Relaxed structures from a DFT study of these cases:
- Ga on In's site with added H near the interface of amorphous HfO2 on amorphous In2O3
- Ga on In's site near the interface of amorphous HfO2 on amorphous In2O3

They can include metastable forms and reference structures, such as a clean host or a free molecule. Learned potentials proposed many of the starting structures, and made any amorphous part.

A periodic cell (GaHf40In51O158), relaxed in HSE06:
250
Lattice="11 0 0 0 11 0 0 0 26.2338" pbc="T T T"
O 10.91 9.533 0.056
O 5.848 9.548 0.23
Hf 5.418 5.656 0.279
O 9.52 7.234 0.324
Hf 7.721 8.212 0.253
O 0 4.58 0.361
In 9.853 0.279 0.624
O 1.082 0.891 0.57
O 3.769 6.639 0.631
O 7.76 0.891 0.717
In 1.715 5.776 0.8
O 2.714 3.754 1.002
O 2.812 9.752 1.143
In 5.752 0.45 1.352
In 0.764 2.945 1.398
O 3.796 1.366 1.583
In 4.376 8.444 1.565
O 6.427 7.35 1.693
O 8.669 9.4 1.703
O 9.915 2.014 1.883
In 7.969 2.949 2.01
In 10.684 8.432 1.987
O 5.541 4.777 2.062
O 1.447 7.348 2.237
In 2.146 0.224 2.472
O 6.12 2.151 2.576
In 4.197 3.217 2.64
O 0.954 4.807 2.836
O 8.259 4.808 3.008
O 0.233 10.242 3.122
O 5.662 10.267 3.117
O 1.355 2.021 3.288
In 6.542 6.029 3.433
In 7.472 9.256 3.357
O 4.235 7.715 3.544
In 10.146 5.422 3.636
O 9.955 7.505 3.778
In 10.288 1.519 3.918
In 2.4 6.611 3.905
O 8.264 2.111 4.053
O 3.456 4.692 4.142
In 6.324 1.067 4.476
O 4.276 2.216 4.546
O 2.685 10.618 4.499
In 1.582 3.709 4.612
O 7.16 7.663 4.551
O 10.44 3.516 4.769
O 7.93 10.568 4.856
In 4.273 9.169 5.075
In 0.836 9.694 5.105
O 6.378 5.144 5.39
In 8.277 3.658 5.484
O 2.285 8.145 5.467
O 1.242 5.672 5.565
O 10.708 0.54 5.679
O 9.202 5.536 5.702
In 8.925 7.559 5.714
In 4.772 3.856 5.77
In 3.187 1.026 6.031
O 5.094 10.976 5.968
O 6.642 2.524 6.115
O 1.786 2.641 6.401
O 10.348 8.939 6.459
In 9.005 10.622 6.594
O 4.768 8.16 6.88
In 10.755 4.919 6.991
In 6.005 6.429 7.141
In 2.572 6.753 7.081
O 4.167 5.34 7.206
O 4.211 2.462 7.386
O 9.639 3.095 7.418
O 7.593 7.859 7.354
In 0.34 1.594 7.521
O 1.892 10.955 7.494
In 5.968 1.346 7.67
O 7.429 10.845 7.895
O 1.554 5.009 8.143
O 10.103 6.418 8.31
In 5.946 9.315 8.349
O 10.156 0.075 8.38
In 2.93 3.586 8.533
O 7.269 5.136 8.574
In 0.333 9.232 8.579
O 1.655 7.671 8.656
O 4.684 0 8.841
In 8.312 7.046 9.167
In 8.679 3.407 9.322
O 1.512 2.134 9.352
O 6.626 2.374 9.441
O 5.902 7.53 9.422
In 2.675 0.304 9.485
In 0.655 5.995 9.747
O 9.604 8.816 9.741
O 10.412 4.287 9.99
In 8.716 10.772 9.986
In 6.021 4.442 10.099
O 4.038 4.119 10.163
O 6.772 10.057 10.345
O 1.414 9.942 10.361
O 9.328 1.746 10.639
In 5.671 0.796 10.656
In 0.354 2.843 11.114
O 3.702 0.983 11.204
O 8.052 7.129 11.206
Ga 5.441 7.599 11.209
O 7.755 4.122 11.297
O 3.558 7.3 11.299
O 1.622 4.702 11.518
O 0.476 7.108 11.478
O 5.711 5.805 11.716
In 1.99 8.566 11.78
In 9.702 8.212 11.852
In 3.607 5.263 11.961
O 8.9 10.173 12.123
O 6.68 1.035 12.409
In 8.245 2.454 12.415
In 7.713 5.744 12.704
O 1.119 1.708 12.762
O 5.726 8.554 12.813
In 3.189 2.004 12.894
O 10.192 3.643 12.872
In 0.233 5.47 13.003
O 4.411 3.601 13.106
In 7.037 10.123 13.178
O 0.195 9.002 13.314
O 9.518 6.72 13.46
O 3.084 9.076 13.47
In 10.139 10.714 13.722
O 9.268 1.536 14.018
O 3.954 6.017 14.113
O 7.167 3.278 14.157
O 1.476 4.072 14.293
Hf 0.158 2.622 14.531
O 6.735 5.812 14.509
O 3.696 0.908 14.559
Hf 4.431 8.014 14.586
O 8.795 9.275 14.692
Hf 5.407 4.186 14.786
O 0.82 6.469 14.799
In 2.205 10.403 14.75
O 6.908 0.238 15.11
O 0.503 0.53 15.136
Hf 10.448 7.909 15.193
O 6.179 8.32 15.444
Hf 2.448 5.462 15.528
Hf 7.956 2.12 15.639
O 9.668 3.519 15.685
O 1.156 8.896 15.768
O 3.594 3.789 15.909
O 3.832 9.716 16.06
Hf 4.925 0.567 16.192
O 9.146 6.42 16.23
O 3.359 7.196 16.25
O 5.9 2.53 16.257
Hf 7.094 6.773 16.353
Hf 8.071 9.971 16.522
O 9.188 0.698 16.588
O 0.958 2.445 16.566
O 5.69 5.289 16.663
O 9.902 9.002 16.974
Hf 9.361 4.676 17.287
Hf 2.353 8.57 17.341
Hf 0.138 0.823 17.413
O 1.838 5.042 17.403
O 8.016 3.163 17.496
O 6.286 10.752 17.482
O 3.624 1.092 17.605
Hf 2.609 3.093 17.645
O 7.411 8.339 17.629
Hf 6.245 3.961 18.009
O 1.388 10.348 18.008
O 0.805 7.448 18.124
O 7.624 5.584 18.237
O 4.432 3.362 18.568
O 10.643 4.452 18.747
O 8.543 10.216 18.832
O 1.513 1.673 18.948
O 10.084 1.561 19.016
Hf 10.184 8.602 18.971
Hf 6.576 9.649 19.121
O 3.22 9.029 19.196
Hf 1.275 5.807 19.344
Hf 2.934 0.132 19.414
O 5.823 7.859 19.532
O 2.161 3.875 19.635
O 3.197 6.249 19.64
O 9.038 7.26 19.854
O 4.984 10.736 19.908
Hf 0.255 2.938 20.122
O 6.133 4.477 20.081
Hf 7.147 6.406 20.228
Hf 8.968 0.557 20.418
O 10.558 9.982 20.372
Hf 4.116 3.655 20.533
O 7.238 1.795 20.597
O 0.464 7.516 20.601
Hf 4.033 7.661 20.597
O 3.674 1.688 20.805
O 7.213 10.242 21.049
O 0.318 4.95 21.145
O 1.993 10.714 21.248
O 9.627 2.458 21.318
O 8.451 5.145 21.284
Hf 5.661 0.767 21.534
O 5.482 6.619 21.602
Hf 7.464 3.489 21.829
Hf 0.884 9.113 21.839
Hf 9.901 6.565 21.856
O 1.128 2.485 21.978
O 3.231 4.708 21.974
O 7.831 7.578 22.004
O 5.404 2.85 22.132
O 2.768 8.034 22.124
O 9.306 0.137 22.382
O 10.021 8.534 22.684
O 4.292 10.939 22.738
Hf 2.53 1.09 22.819
Hf 8.049 9.566 22.897
Hf 1.34 4.476 22.987
O 6.496 4.771 23.225
O 0.629 6.471 23.192
Hf 10.271 1.774 23.258
Hf 6.556 6.788 23.436
O 6.807 0.302 23.514
O 8.249 2.756 23.481
Hf 4.456 4.422 23.627
O 6.175 8.824 23.632
O 0.854 0.565 23.764
O 3.04 2.834 23.825
O 9.188 6.288 23.922
O 1.154 9.006 23.918
O 10.779 3.654 23.956
Hf 2.63 7.309 24.119
O 4.644 6.428 24.158
O 2.542 5.243 24.426
Hf 5.054 10.312 24.553
Hf 10.464 7.88 24.752
O 8.585 9.033 24.82
O 3.168 0.472 24.875
O 3.523 8.958 24.932
O 9.417 1.119 25.001
Hf 7.485 1.765 25.088
In 9.439 4.705 25.275
O 5.516 1.185 25.548
O 4.961 3.958 25.545
O 6.911 6.599 25.495
Hf 1.815 10.152 25.595
O 1.241 7.283 25.654
In 3.567 2.296 25.882
O 7.935 3.55 26.148

A periodic cell (GaHf40In51O158, charge -1, net moment 1 μB), relaxed in HSE06:
250
Lattice="11 0 0 0 11 0 0 0 26.2338" pbc="T T T"
O 10.904 9.504 0.033
Hf 7.722 8.181 0.233
O 5.851 9.518 0.22
Hf 5.468 5.613 0.277
O 9.52 7.19 0.292
O 0 4.552 0.359
In 9.851 0.253 0.619
O 1.077 0.848 0.564
O 3.801 6.584 0.569
O 7.754 0.873 0.708
In 1.745 5.722 0.728
O 2.714 3.709 0.984
O 2.814 9.702 1.138
In 5.75 0.406 1.357
In 0.761 2.913 1.409
In 4.378 8.385 1.516
O 3.791 1.317 1.573
O 6.438 7.268 1.629
O 8.683 9.37 1.671
O 9.917 1.98 1.888
In 7.963 2.905 2.003
In 10.717 8.371 1.954
O 5.547 4.725 2.05
O 1.478 7.266 2.189
In 2.15 0.175 2.475
O 6.115 2.103 2.573
In 4.206 3.156 2.642
O 0.958 4.728 2.835
O 8.218 4.732 3.114
O 0.258 10.163 3.093
O 5.676 10.207 3.123
O 1.347 1.958 3.285
In 6.441 6.038 3.438
In 7.529 9.257 3.354
O 4.296 7.587 3.48
In 10.162 5.37 3.635
O 9.982 7.449 3.737
In 10.281 1.476 3.943
In 2.413 6.52 3.865
O 8.255 2.04 4.024
O 3.469 4.609 4.124
In 6.329 1.014 4.496
O 7.187 7.644 4.502
O 2.723 10.543 4.482
O 4.295 2.13 4.55
In 1.595 3.626 4.614
O 10.434 3.466 4.795
O 7.96 10.533 4.881
In 4.312 9.094 4.992
In 0.858 9.609 5.075
In 8.178 3.704 5.317
O 6.345 5.118 5.378
O 2.308 8.054 5.405
O 1.246 5.591 5.537
O 10.756 0.463 5.672
O 9.204 5.492 5.707
In 8.943 7.514 5.671
In 4.769 3.781 5.775
In 3.225 0.926 6.05
O 5.141 10.889 5.993
O 6.657 2.499 6.112
O 1.824 2.547 6.393
O 10.384 8.86 6.449
In 9.058 10.559 6.611
O 4.796 8.081 6.762
In 10.759 4.772 6.948
In 2.551 6.656 7.037
O 4.153 5.248 7.202
In 5.981 6.354 7.193
O 7.617 7.794 7.324
O 4.241 2.375 7.398
In 0.38 1.508 7.545
O 9.729 2.963 7.482
O 1.933 10.867 7.523
In 6.02 1.316 7.697
O 7.481 10.804 7.932
O 1.552 4.901 8.118
O 10.228 6.351 8.235
In 5.942 9.245 8.19
O 10.21 10.965 8.401
In 2.949 3.506 8.521
O 7.328 5.057 8.579
In 0.405 9.135 8.576
O 1.751 7.58 8.681
O 4.729 10.915 8.842
In 8.457 6.927 9.035
O 5.747 7.422 9.246
In 8.702 3.284 9.317
O 1.546 2.06 9.386
In 2.704 0.218 9.506
O 6.649 2.266 9.499
In 0.709 5.902 9.739
O 9.64 8.702 9.715
O 10.365 4.268 10.039
In 8.727 10.658 9.963
O 4.06 4.102 10.13
In 6.046 4.386 10.098
O 6.785 9.739 10.269
O 1.427 9.86 10.389
In 5.713 0.544 10.665
O 9.338 1.644 10.661
Ga 6.123 7.707 11.014
In 0.366 2.809 11.118
O 7.965 7.095 11.089
O 3.752 0.833 11.221
O 7.745 4.034 11.314
O 1.632 4.647 11.471
O 0.434 7.053 11.451
O 5.732 5.877 11.627
In 9.672 8.155 11.815
In 3.647 5.167 11.935
In 1.886 8.583 11.928
O 3.398 7.218 12.129
O 8.9 10.101 12.12
O 6.716 0.857 12.398
In 8.217 2.342 12.407
O 5.814 8.58 12.621
In 7.721 5.623 12.677
O 1.137 1.673 12.784
In 3.234 1.883 12.878
O 10.196 3.616 12.871
O 4.465 3.482 13.028
In 0.235 5.453 12.97
O 0.151 8.94 13.316
O 9.45 6.687 13.372
In 7.082 10.047 13.389
O 3.108 9.306 13.521
In 10.207 10.725 13.665
O 9.278 1.509 14.035
Hf 4.359 7.782 14.008
O 7.144 3.198 14.125
O 4.024 5.732 14.158
O 1.465 4.094 14.274
Hf 0.155 2.639 14.533
O 6.732 5.722 14.455
O 3.776 0.972 14.646
O 8.779 9.331 14.729
Hf 5.352 4.127 14.771
O 0.748 6.452 14.81
In 2.28 10.485 14.929
O 6.92 0.261 15.202
O 0.512 0.551 15.156
Hf 10.425 7.921 15.206
O 5.956 8.229 15.15
Hf 2.437 5.469 15.517
Hf 7.966 2.177 15.659
O 9.658 3.58 15.666
O 1.101 8.942 15.776
O 3.557 3.756 15.919
O 3.264 7.328 15.943
O 9.051 6.494 16.165
Hf 6.952 6.858 16.203
Hf 4.935 0.63 16.315
O 5.915 2.596 16.305
O 3.711 9.963 16.46
O 9.229 0.792 16.634
O 0.954 2.494 16.573
O 5.637 5.348 16.628
Hf 8.138 10.075 16.603
O 9.871 8.983 17.003
Hf 9.329 4.778 17.252
Hf 2.383 8.574 17.284
Hf 0.15 0.875 17.443
O 1.891 5.115 17.416
O 8.024 3.253 17.491
O 7.204 8.461 17.45
O 6.368 10.944 17.591
O 3.652 1.253 17.728
Hf 2.603 3.13 17.666
Hf 6.238 4.051 17.989
O 1.326 10.34 18.049
O 0.797 7.452 18.117
O 7.588 5.666 18.217
O 4.409 3.543 18.565
O 10.631 4.503 18.71
O 8.555 10.184 18.841
O 10.057 1.586 19.037
O 1.477 1.692 18.963
Hf 10.25 8.635 18.99
Hf 6.553 9.673 19.115
O 3.173 9.006 19.203
Hf 1.273 5.836 19.337
Hf 2.908 0.127 19.391
O 5.828 7.869 19.506
O 2.132 3.893 19.65
O 3.202 6.249 19.659
O 9.039 7.308 19.82
O 4.948 10.698 19.929
Hf 0.222 2.978 20.117
O 6.167 4.482 20.092
Hf 7.157 6.422 20.205
Hf 8.956 0.565 20.426
O 10.559 10.019 20.411
Hf 4.11 3.688 20.53
O 7.226 1.798 20.602
O 0.472 7.547 20.603
Hf 4.032 7.687 20.58
O 3.686 1.711 20.776
O 7.203 10.251 21.039
O 0.294 4.974 21.141
O 2.006 10.734 21.239
O 9.601 2.487 21.327
O 8.461 5.168 21.271
Hf 5.64 0.783 21.521
O 5.491 6.631 21.571
Hf 7.466 3.507 21.812
Hf 9.904 6.585 21.847
Hf 0.897 9.139 21.849
O 1.112 2.507 21.965
O 3.221 4.723 21.983
O 7.84 7.596 21.995
O 5.396 2.865 22.132
O 2.781 8.056 22.119
O 9.277 0.161 22.388
O 10.029 8.553 22.686
O 4.285 10.963 22.74
Hf 2.512 1.103 22.808
Hf 8.044 9.575 22.894
Hf 1.333 4.486 22.983
O 6.495 4.781 23.206
O 0.653 6.489 23.174
Hf 10.254 1.794 23.257
Hf 6.535 6.798 23.398
O 6.801 0.306 23.518
O 8.229 2.768 23.486
Hf 4.459 4.412 23.619
O 6.163 8.832 23.609
O 0.831 0.569 23.723
O 3.035 2.831 23.818
O 9.223 6.285 23.9
O 1.169 9.014 23.915
O 10.771 3.669 23.953
O 4.626 6.426 24.099
Hf 2.638 7.303 24.1
O 2.528 5.232 24.445
Hf 5.047 10.311 24.542
Hf 10.473 7.879 24.735
O 8.578 9.021 24.808
O 3.147 0.459 24.866
O 3.533 8.944 24.929
O 9.412 1.13 25.005
Hf 7.476 1.762 25.085
In 9.432 4.722 25.285
O 6.919 6.58 25.443
O 4.978 3.93 25.523
O 5.507 1.165 25.553
O 1.249 7.283 25.64
Hf 1.82 10.127 25.608
In 3.571 2.273 25.874
O 7.922 3.559 26.158

A periodic cell (GaHHf40In51O158, charge +1), relaxed in r2SCAN:
251
Lattice="11 0 0 0 11 0 0 0 26.2338" pbc="T T T"
O 10.904 9.518 0.029
Hf 5.413 5.544 0.203
Hf 7.726 8.225 0.229
O 5.856 9.525 0.238
O 9.521 7.213 0.291
O 10.96 4.596 0.407
In 9.831 0.25 0.613
O 1.098 0.863 0.552
O 3.794 6.571 0.597
O 7.737 0.9 0.73
In 1.722 5.761 0.726
O 2.715 3.732 0.982
O 2.813 9.709 1.142
In 5.742 0.397 1.375
In 0.767 2.921 1.365
In 4.379 8.379 1.5
O 3.79 1.32 1.582
O 8.662 9.415 1.698
O 6.525 7.448 1.811
O 9.921 2.003 1.853
In 10.653 8.41 1.947
In 7.952 2.878 1.991
O 5.544 4.716 2.004
O 1.417 7.343 2.182
In 2.145 0.19 2.461
O 6.106 2.095 2.619
In 4.2 3.131 2.66
O 1.003 4.826 2.874
O 8.261 4.726 2.999
O 0.186 10.263 3.101
O 5.604 10.187 3.191
O 1.372 1.999 3.265
In 7.411 9.065 3.332
In 6.527 5.934 3.391
O 4.209 7.542 3.46
In 10.133 5.399 3.612
O 9.858 7.509 3.746
In 2.345 6.496 3.831
In 10.306 1.422 3.869
O 8.267 1.958 4.05
O 3.489 4.523 4.159
In 6.349 0.93 4.518
O 2.66 10.575 4.503
O 4.345 1.973 4.611
In 1.558 3.639 4.632
O 7.035 7.523 4.646
O 10.414 3.453 4.733
In 4.2 9.056 4.918
O 7.855 10.361 4.925
In 0.78 9.635 5.066
O 6.405 4.913 5.309
O 2.22 8.084 5.362
In 8.303 3.559 5.455
O 1.245 5.616 5.551
O 10.707 0.521 5.693
O 9.172 5.52 5.666
In 8.895 7.562 5.72
In 4.77 3.673 5.781
In 3.197 0.885 6.12
O 6.705 2.347 6.178
O 5.059 10.652 6.17
O 1.846 2.598 6.423
O 10.318 8.933 6.477
In 8.974 10.63 6.629
O 4.609 7.89 6.751
In 6.058 6.302 6.901
In 10.726 4.975 6.987
In 2.616 6.722 7.026
O 4.192 5.193 7.187
O 7.452 7.899 7.295
O 4.222 2.337 7.45
O 9.616 3.144 7.43
In 0.337 1.64 7.518
O 1.89 10.912 7.589
In 6.03 1.374 7.861
In 5.704 9.357 7.883
O 7.423 10.783 8.05
O 1.543 5.031 8.125
O 10.031 6.481 8.279
O 10.154 0.15 8.367
In 2.948 3.61 8.505
O 7.196 5.286 8.555
O 1.671 7.696 8.588
In 0.391 9.304 8.554
O 4.738 0.033 9.051
In 8.246 7.219 9.137
O 1.495 2.18 9.351
In 8.695 3.544 9.354
O 6.647 2.468 9.549
In 2.678 0.371 9.593
O 5.997 8.179 9.597
In 0.652 6.083 9.696
O 9.599 8.905 9.694
O 10.431 4.389 10.03
In 8.791 10.9 9.998
In 6.006 4.531 10.104
O 4.029 4.16 10.162
H 6.552 9.518 10.27
O 1.382 9.986 10.402
O 9.345 1.871 10.647
O 6.855 10.329 10.763
In 5.559 1.043 10.87
In 0.357 2.872 11.118
O 8.06 7.244 11.187
O 3.497 7.357 11.24
O 3.575 1.174 11.346
O 7.757 4.264 11.307
Ga 5.328 7.749 11.259
O 1.64 4.692 11.544
O 0.481 7.138 11.459
O 5.688 5.955 11.648
In 9.733 8.289 11.826
In 1.974 8.625 11.85
In 3.606 5.318 11.97
O 9.043 10.294 12.082
O 6.715 1.22 12.53
In 8.287 2.613 12.467
In 7.66 5.907 12.713
O 0.954 1.603 12.79
O 10.21 3.695 12.904
O 5.774 8.626 12.87
In 0.213 5.516 12.957
In 3.006 2.235 13.076
O 4.492 3.655 13.09
In 7.143 10.234 13.167
O 0.272 9.032 13.3
O 9.51 6.811 13.449
O 3.161 9.077 13.508
In 10.322 10.856 13.598
O 9.272 1.586 14.053
O 3.911 6.077 14.075
O 7.24 3.455 14.228
O 1.619 3.94 14.222
O 6.602 6.002 14.485
O 3.669 0.983 14.595
Hf 0.14 2.653 14.598
Hf 4.532 8.051 14.624
O 8.861 9.383 14.63
Hf 5.426 4.248 14.798
O 0.774 6.391 14.8
In 2.25 10.415 14.783
O 6.916 0.305 15.118
O 0.532 0.549 15.2
Hf 10.454 7.963 15.167
Hf 2.461 5.486 15.515
O 6.282 8.459 15.517
Hf 7.965 2.156 15.662
O 9.694 3.592 15.701
O 1.206 8.848 15.739
O 3.618 3.825 15.908
O 3.878 9.724 16.072
Hf 4.943 0.605 16.193
O 9.142 6.468 16.212
O 5.915 2.565 16.265
O 3.422 7.181 16.272
Hf 7.119 6.826 16.387
Hf 8.071 9.995 16.481
O 9.18 0.738 16.609
O 0.937 2.485 16.602
O 5.724 5.322 16.676
O 9.93 9.057 16.935
Hf 9.373 4.728 17.307
Hf 2.374 8.549 17.348
Hf 0.138 0.823 17.422
O 1.843 5.066 17.393
O 8.047 3.194 17.52
O 6.295 10.764 17.481
O 3.638 1.122 17.608
Hf 2.612 3.113 17.647
O 7.498 8.355 17.673
Hf 6.264 3.982 18.018
O 1.424 10.353 17.964
O 0.801 7.458 18.117
O 7.641 5.618 18.252
O 4.438 3.395 18.556
O 10.65 4.479 18.764
O 8.56 10.247 18.83
Hf 10.164 8.617 18.941
O 10.081 1.582 19.027
O 1.511 1.671 18.956
Hf 6.594 9.662 19.115
O 3.212 9.019 19.209
Hf 2.939 0.136 19.395
Hf 1.281 5.822 19.352
O 5.827 7.862 19.511
O 2.158 3.88 19.632
O 3.221 6.229 19.639
O 9.065 7.257 19.858
O 4.981 10.741 19.889
Hf 0.251 2.947 20.126
O 6.141 4.49 20.087
Hf 7.151 6.421 20.228
O 10.573 9.981 20.345
Hf 8.962 0.575 20.41
Hf 4.109 3.674 20.518
O 7.228 1.799 20.572
O 0.492 7.505 20.603
Hf 4.048 7.654 20.593
O 3.675 1.702 20.79
O 7.205 10.246 21.048
O 0.324 4.955 21.162
O 1.996 10.72 21.233
O 9.601 2.496 21.325
O 8.459 5.151 21.281
Hf 5.644 0.777 21.515
O 5.497 6.62 21.616
Hf 7.484 3.485 21.81
Hf 9.906 6.564 21.839
Hf 0.892 9.116 21.811
O 1.107 2.481 21.982
O 3.215 4.72 21.975
O 7.832 7.598 21.982
O 5.399 2.862 22.129
O 2.784 8.016 22.123
O 9.309 0.145 22.37
O 10.028 8.545 22.668
O 4.289 10.921 22.721
Hf 2.508 1.074 22.813
Hf 8.053 9.571 22.883
Hf 1.327 4.466 23.008
O 6.521 4.755 23.236
O 0.583 6.456 23.234
Hf 10.255 1.782 23.264
Hf 6.612 6.765 23.442
O 6.802 0.302 23.507
O 8.235 2.751 23.481
Hf 4.47 4.396 23.582
O 6.196 8.799 23.662
O 0.833 0.567 23.769
O 3.021 2.824 23.807
O 9.105 6.311 23.9
O 1.179 9.01 23.886
O 10.763 3.662 23.988
Hf 2.663 7.3 24.103
O 4.675 6.383 24.167
O 2.532 5.237 24.456
Hf 5.06 10.303 24.531
Hf 10.474 7.884 24.72
O 8.605 9.06 24.816
O 3.157 0.433 24.852
O 3.556 8.92 24.946
O 9.389 1.119 25.004
Hf 7.455 1.766 25.077
In 9.398 4.739 25.292
O 4.963 3.868 25.49
O 6.903 6.585 25.545
O 5.5 1.145 25.558
O 1.268 7.33 25.64
Hf 1.817 10.108 25.588
In 3.537 2.252 25.864
O 7.877 3.565 26.14

A periodic cell (GaHHf40In51O158, net moment 1 μB), relaxed in r2SCAN:
251
Lattice="11 0 0 0 11 0 0 0 26.2338" pbc="T T T"
O 10.889 9.502 0.015
Hf 7.71 8.165 0.223
O 5.849 9.498 0.236
Hf 5.506 5.55 0.294
O 9.517 7.168 0.267
O 10.98 4.577 0.405
O 3.828 6.524 0.533
In 9.842 0.248 0.629
O 1.073 0.848 0.558
O 7.744 0.87 0.729
In 1.766 5.723 0.666
O 2.715 3.704 0.986
O 2.8 9.7 1.122
In 5.739 0.372 1.381
In 0.763 2.915 1.402
In 4.339 8.337 1.47
O 3.784 1.296 1.585
O 6.446 7.245 1.639
O 8.658 9.343 1.681
O 9.905 1.999 1.885
In 10.702 8.362 1.922
In 7.938 2.895 2.028
O 5.551 4.653 2.061
O 1.491 7.303 2.123
In 2.134 0.17 2.467
O 6.107 2.055 2.621
In 4.193 3.097 2.688
O 1.012 4.791 2.884
O 8.253 4.77 2.971
O 0.186 10.226 3.071
O 5.612 10.178 3.197
O 1.365 1.974 3.281
In 6.489 5.949 3.427
O 4.244 7.515 3.436
In 7.47 9.193 3.352
In 10.139 5.358 3.609
In 2.352 6.47 3.82
O 10.02 7.483 3.763
In 10.281 1.435 3.913
O 8.245 2.022 4.082
O 3.496 4.52 4.174
O 7.136 7.577 4.515
O 2.667 10.561 4.503
In 6.332 0.964 4.56
O 4.343 1.992 4.636
In 1.575 3.615 4.653
O 10.428 3.445 4.761
In 4.222 9.048 4.901
O 7.881 10.449 4.949
In 0.775 9.6 5.044
O 2.228 8.061 5.335
O 6.403 4.992 5.377
In 8.291 3.581 5.523
O 1.276 5.593 5.572
O 10.701 0.481 5.701
O 9.202 5.506 5.67
In 8.941 7.543 5.659
In 4.782 3.704 5.811
In 3.194 0.866 6.139
O 6.679 2.389 6.221
O 5.079 10.672 6.18
O 1.827 2.558 6.437
O 10.359 8.899 6.503
O 4.612 7.902 6.702
In 8.982 10.57 6.68
In 10.75 4.935 6.986
In 2.615 6.713 7.013
In 6.028 6.326 7.069
O 4.183 5.187 7.247
O 7.538 7.886 7.21
O 9.617 3.117 7.439
In 0.319 1.594 7.536
O 4.203 2.331 7.47
O 1.878 10.888 7.626
In 6.008 1.385 7.894
In 5.703 9.346 7.927
O 1.539 5.005 8.147
O 7.401 10.777 8.106
O 10.11 6.468 8.289
O 10.126 0.109 8.416
In 2.953 3.599 8.538
O 7.277 5.206 8.589
In 0.402 9.265 8.573
O 1.774 7.672 8.673
O 4.705 10.986 9.044
In 8.298 7.173 9.056
In 8.652 3.485 9.345
O 5.919 7.765 9.271
O 1.477 2.177 9.377
In 2.655 0.371 9.619
O 6.612 2.445 9.608
In 0.657 6.017 9.739
O 9.58 8.846 9.696
In 8.646 10.813 10.001
O 10.361 4.372 10.075
H 3.098 7.5 10.062
O 4.02 4.232 10.178
In 6.004 4.578 10.151
O 1.333 10 10.429
O 9.289 1.829 10.661
In 5.579 0.83 10.872
O 6.697 9.996 10.867
O 3.359 7.474 11.007
In 0.317 2.842 11.112
Ga 6.045 8.055 11.105
O 7.89 7.345 11.166
O 3.6 1.183 11.348
O 7.713 4.311 11.388
O 1.629 4.737 11.524
O 0.421 7.145 11.468
O 5.646 6.136 11.598
In 9.671 8.279 11.814
In 3.624 5.441 11.918
In 1.886 8.675 11.912
O 9.035 10.29 12.062
O 6.711 1.211 12.523
In 8.264 2.619 12.461
O 0.958 1.58 12.79
In 7.529 5.935 12.757
O 10.213 3.669 12.91
In 0.162 5.51 12.936
O 5.842 8.575 12.941
In 3.037 2.285 13.042
O 4.484 3.764 13.127
In 7.149 10.246 13.18
O 0.216 9.013 13.316
O 9.41 6.797 13.396
O 3.18 9.145 13.462
In 10.338 10.886 13.543
O 3.63 6.27 13.91
O 9.261 1.581 14.052
O 1.626 3.927 14.199
O 7.264 3.486 14.268
O 6.373 6.049 14.497
O 3.679 1.036 14.597
Hf 0.152 2.644 14.588
Hf 4.551 8.048 14.551
O 8.845 9.396 14.621
O 0.657 6.343 14.824
In 2.265 10.45 14.78
Hf 5.435 4.184 14.856
O 6.914 0.314 15.133
O 0.52 0.536 15.192
Hf 10.428 7.983 15.159
Hf 2.418 5.511 15.464
O 6.274 8.473 15.571
Hf 7.982 2.14 15.671
O 9.714 3.578 15.708
O 1.22 8.828 15.696
O 3.61 3.875 15.902
O 3.872 9.731 16.045
Hf 4.943 0.591 16.193
O 9.06 6.462 16.17
O 5.921 2.546 16.284
O 3.453 7.157 16.255
Hf 7.064 6.836 16.427
Hf 8.063 9.983 16.479
O 9.183 0.726 16.615
O 0.965 2.475 16.585
O 5.74 5.273 16.72
O 9.931 9.045 16.916
Hf 9.366 4.737 17.286
Hf 2.386 8.536 17.308
Hf 0.147 0.83 17.419
O 1.818 5.076 17.366
O 8.068 3.186 17.523
O 6.292 10.755 17.491
O 3.646 1.126 17.607
Hf 2.612 3.143 17.642
O 7.534 8.348 17.697
O 1.426 10.354 17.933
Hf 6.288 3.952 18.062
O 0.796 7.466 18.087
O 7.648 5.606 18.277
O 4.438 3.395 18.56
O 10.64 4.484 18.747
O 8.568 10.253 18.827
O 1.516 1.681 18.949
Hf 10.161 8.621 18.935
O 10.086 1.586 19.025
Hf 6.601 9.664 19.124
O 3.215 9.034 19.163
Hf 1.269 5.832 19.327
Hf 2.941 0.141 19.382
O 5.824 7.862 19.464
O 2.157 3.896 19.619
O 3.202 6.255 19.605
O 9.065 7.267 19.861
O 4.979 10.725 19.908
Hf 0.25 2.956 20.121
O 6.139 4.479 20.107
Hf 7.154 6.424 20.224
O 10.577 9.99 20.334
Hf 8.969 0.581 20.413
Hf 4.111 3.666 20.529
O 7.227 1.805 20.566
O 0.489 7.516 20.569
Hf 4.039 7.677 20.551
O 3.678 1.701 20.784
O 7.216 10.252 21.047
O 0.316 4.956 21.145
O 1.994 10.731 21.223
O 9.605 2.497 21.325
O 8.461 5.151 21.27
Hf 5.651 0.776 21.529
O 5.487 6.639 21.553
Hf 7.478 3.492 21.817
Hf 9.915 6.56 21.831
Hf 0.895 9.119 21.796
O 1.116 2.491 21.97
O 3.218 4.721 21.972
O 7.825 7.596 21.981
O 5.399 2.849 22.138
O 2.786 8.053 22.084
O 9.314 0.148 22.373
O 10.027 8.545 22.649
O 4.284 10.935 22.728
Hf 2.508 1.083 22.813
Hf 8.055 9.573 22.887
Hf 1.333 4.47 22.998
O 6.496 4.778 23.195
O 0.654 6.485 23.171
Hf 10.252 1.796 23.272
Hf 6.537 6.795 23.398
O 6.803 0.311 23.508
O 8.228 2.76 23.49
Hf 4.464 4.407 23.608
O 6.172 8.827 23.625
O 0.833 0.587 23.771
O 3.026 2.828 23.808
O 9.205 6.294 23.88
O 1.171 9.03 23.869
O 10.766 3.676 23.977
O 4.615 6.427 24.047
Hf 2.645 7.305 24.064
O 2.519 5.231 24.469
Hf 5.049 10.307 24.539
Hf 10.474 7.883 24.704
O 8.583 9.024 24.804
O 3.154 0.446 24.86
O 3.539 8.928 24.926
O 9.395 1.124 25.01
Hf 7.462 1.77 25.097
In 9.407 4.759 25.318
O 6.921 6.553 25.44
O 4.984 3.904 25.506
O 5.504 1.147 25.567
O 1.258 7.32 25.614
Hf 1.805 10.118 25.579
In 3.561 2.263 25.874
O 7.877 3.572 26.157
